Relaxed crystal structures

AuInSe2 (Fdd2), relaxed in r2SCAN+rVV10:
{"group": "Fdd2", "cell": {"a": 8.411, "b": 8.27, "c": 12.471}, "sites": [["Au", "8a", 0, 0, 0.11], ["In", "8a", 0, 0, 0.5024], ["Se", "16b", 0.2797, 0.0247, 0.1554]]}
